Relaxed structures from a DFT study of gaseous AlMe(NMe2); name: (dimethylamido)(methyl)aluminium

They can include metastable forms and fragments. An ion may have rearranged or come apart. Learned potentials proposed many of the starting structures.

The neutral form of AlMe(NMe2) (1 Al, 3 C, 9 H and 1 N atoms, doublet), relaxed in ωB97X-D3(BJ):
14
pbc="F F F"
Al -0.605 0.927 1.061
C -0.186 2.585 0.078
H -0.674 2.576 -0.912
H 0.903 2.664 -0.088
H -0.514 3.492 0.609
C -0.349 -1.927 0.873
N -0.121 -0.615 0.296
C 0.555 -0.692 -0.988
H 0.602 -2.471 1.039
H -0.86 -1.84 1.845
H -0.979 -2.558 0.217
H 0.719 0.313 -1.406
H -0.035 -1.27 -1.725
H 1.543 -1.184 -0.899

The cation of AlMe(NMe2) (1 Al, 3 C, 9 H and 1 N atoms, charge +1, singlet), relaxed in ωB97X-D3(BJ):
14
pbc="F F F"
Al -0.116 1.02 0.123
C -0.339 2.898 0.371
H -0.926 3.326 -0.457
H 0.642 3.398 0.414
H -0.873 3.089 1.317
C -0.397 -1.672 0.879
N 0.081 -0.674 -0.091
C 0.743 -1.275 -1.26
H 0.446 -2.272 1.258
H -0.886 -1.189 1.741
H -1.129 -2.347 0.406
H 1.088 -0.501 -1.965
H 0.046 -1.939 -1.796
H 1.62 -1.862 -0.942

The anion of AlMe(NMe2) (1 Al, 3 C, 9 H and 1 N atoms, charge -1, singlet), relaxed in ωB97X-D3(BJ):
14
pbc="F F F"
Al -0.729 0.932 1.306
C -0.154 2.452 0.051
H -0.641 2.381 -0.943
H 0.943 2.46 -0.121
H -0.426 3.434 0.481
C -0.333 -1.896 0.837
N -0.144 -0.559 0.332
C 0.518 -0.584 -0.946
H 0.63 -2.439 0.98
H -0.845 -1.861 1.813
H -0.949 -2.529 0.155
H 0.664 0.435 -1.334
H -0.056 -1.155 -1.714
H 1.522 -1.069 -0.896
